Relaxed point defects in CuGa5S8 (F-43m)

Each is one defect in a periodic cell, named by the atoms that it adds and removes. Nearby atoms may have rearranged, and its site needn't be the most stable one. Unless it was free, the lattice is the bulk crystal's, which may come from another functional.

P in place of one S atom (Cu4Ga20PS31, charge -1), relaxed in r2SCAN:
56
Lattice="0 10.0904 0 -10.0904 0 0 0 0 10.0904" pbc="T T T"
S -6.226 1.185 1.183
S -8.904 3.862 1.184
S -1.184 6.234 1.18
S -3.854 8.905 1.179
Ga -3.721 1.328 1.326
S -1.312 1.315 1.316
S -3.715 3.72 1.273
Ga -1.328 3.716 1.327
Ga -8.762 6.368 1.327
S -6.368 6.375 1.269
S -8.773 8.776 1.318
Ga -6.373 8.762 1.325
Ga -2.514 7.576 2.544
Ga -7.511 2.578 2.588
S -3.719 1.266 3.717
Ga -1.329 1.322 3.715
Ga -3.801 3.68 3.699
S -1.373 3.715 3.723
Ga -6.4 6.288 3.689
S -8.818 6.368 3.716
S -6.372 8.716 3.722
Ga -8.765 8.756 3.718
S -8.906 1.181 3.86
P -6.158 3.93 3.926
S -3.822 6.267 3.87
S -1.164 8.924 3.87
Cu -0.036 5.036 5.021
Cu -5.054 10.055 5.022
S -1.18 1.179 6.237
S -8.91 8.908 6.238
Ga -6.394 3.7 6.284
S -3.816 3.861 6.272
S -6.226 6.273 6.271
Ga -8.759 1.33 6.366
S -6.365 1.275 6.368
S -8.816 3.724 6.37
Ga -3.72 6.371 6.369
S -1.312 6.371 6.369
S -3.719 8.779 6.371
Ga -1.322 8.767 6.381
Ga -2.509 2.533 7.585
Ga -7.556 7.579 7.585
S -6.363 3.725 8.715
S -8.767 1.322 8.771
Ga -6.37 1.329 8.757
Ga -8.759 3.718 8.76
S -3.719 6.369 8.774
Ga -1.325 6.38 8.766
Ga -3.707 8.763 8.767
S -1.307 8.78 8.781
S -3.852 1.176 8.909
S -1.163 3.87 8.925
S -8.913 6.236 8.909
S -6.219 8.925 8.923
Cu -5.048 5.036 10.044
Cu -10.07 0.018 10.085

P in place of one S atom (Cu4Ga20PS31, charge +1, atomic moments summing to 1.6 μB), relaxed in r2SCAN:
56
Lattice="0 10.0904 0 -10.0904 0 0 0 0 10.0904" pbc="T T T"
S -6.224 1.179 1.179
S -8.91 3.864 1.18
S -1.182 6.227 1.176
S -3.861 8.907 1.176
Ga -3.733 1.305 1.33
S -1.316 1.308 1.329
S -3.71 3.711 1.262
Ga -1.308 3.713 1.302
Ga -8.784 6.356 1.329
S -6.378 6.378 1.259
S -8.78 8.772 1.33
Ga -6.376 8.782 1.302
Ga -2.51 7.579 2.531
Ga -7.53 2.559 2.571
S -3.734 1.279 3.723
Ga -1.315 1.321 3.728
Ga -3.774 3.736 3.712
S -1.367 3.721 3.721
Ga -6.349 6.314 3.706
S -8.809 6.355 3.722
S -6.366 8.721 3.721
Ga -8.765 8.773 3.73
S -8.91 1.179 3.866
P -6.163 3.926 3.893
S -3.82 6.269 3.873
S -1.164 8.924 3.867
Cu -0.017 5.046 5.043
Cu -5.042 10.071 5.045
S -1.18 1.18 6.229
S -8.908 8.909 6.229
Ga -6.357 3.733 6.261
S -3.822 3.872 6.266
S -6.217 6.267 6.266
Ga -8.773 1.316 6.366
S -6.366 1.291 6.361
S -8.799 3.723 6.362
Ga -3.733 6.357 6.393
S -1.319 6.37 6.369
S -3.719 8.77 6.371
Ga -1.314 8.774 6.365
Ga -2.513 2.528 7.585
Ga -7.561 7.576 7.585
S -6.376 3.713 8.722
S -8.769 1.319 8.77
Ga -6.372 1.307 8.769
Ga -8.783 3.715 8.77
S -3.717 6.372 8.793
Ga -1.319 6.37 8.775
Ga -3.718 8.77 8.776
S -1.313 8.775 8.765
S -3.859 1.179 8.912
S -1.166 3.869 8.919
S -8.911 6.229 8.911
S -6.22 8.923 8.919
Cu -5.064 5.022 10.062
Cu 0 10.087 10.083

P in place of one S atom (Cu4Ga20PS31, atomic moments summing to 0.8 μB), relaxed in r2SCAN:
56
Lattice="0 10.0904 0 -10.0904 0 0 0 0 10.0904" pbc="T T T"
S -6.234 1.177 1.174
S -8.91 3.854 1.175
S -1.185 6.226 1.175
S -3.859 8.902 1.176
Ga -3.737 1.314 1.321
S -1.319 1.308 1.323
S -3.718 3.714 1.272
Ga -1.321 3.715 1.316
Ga -8.773 6.349 1.321
S -6.372 6.37 1.269
S -8.779 8.767 1.324
Ga -6.374 8.769 1.315
Ga -2.512 7.574 2.531
Ga -7.521 2.564 2.578
S -3.736 1.268 3.713
Ga -1.323 1.323 3.721
Ga -3.772 3.719 3.687
S -1.361 3.715 3.719
S -8.816 6.347 3.712
Ga -6.36 6.311 3.681
S -6.37 8.724 3.718
Ga -8.76 8.758 3.723
S -8.912 1.173 3.857
P -6.158 3.927 3.909
S -3.823 6.263 3.865
S -1.165 8.92 3.862
Cu -0.02 5.052 5.044
Cu -5.035 10.067 5.045
S -1.186 1.176 6.229
S -8.912 8.901 6.228
Ga -6.373 3.716 6.273
S -3.818 3.862 6.259
S -6.225 6.27 6.259
Ga -8.773 1.315 6.36
S -6.371 1.275 6.359
S -8.813 3.716 6.36
Ga -3.734 6.356 6.381
S -1.321 6.371 6.368
S -3.717 8.767 6.37
Ga -1.316 8.774 6.376
Ga -2.518 2.528 7.582
Ga -7.56 7.57 7.583
S -6.372 3.716 8.7
S -8.776 1.309 8.764
Ga -6.381 1.316 8.753
Ga -8.772 3.704 8.754
S -3.725 6.361 8.777
Ga -1.332 6.366 8.769
Ga -3.721 8.752 8.771
S -1.315 8.772 8.771
S -3.862 1.168 8.903
S -1.17 3.862 8.918
S -8.918 6.223 8.903
S -6.226 8.918 8.918
Cu -5.064 5.021 10.048
Cu -10.087 10.088 10.088
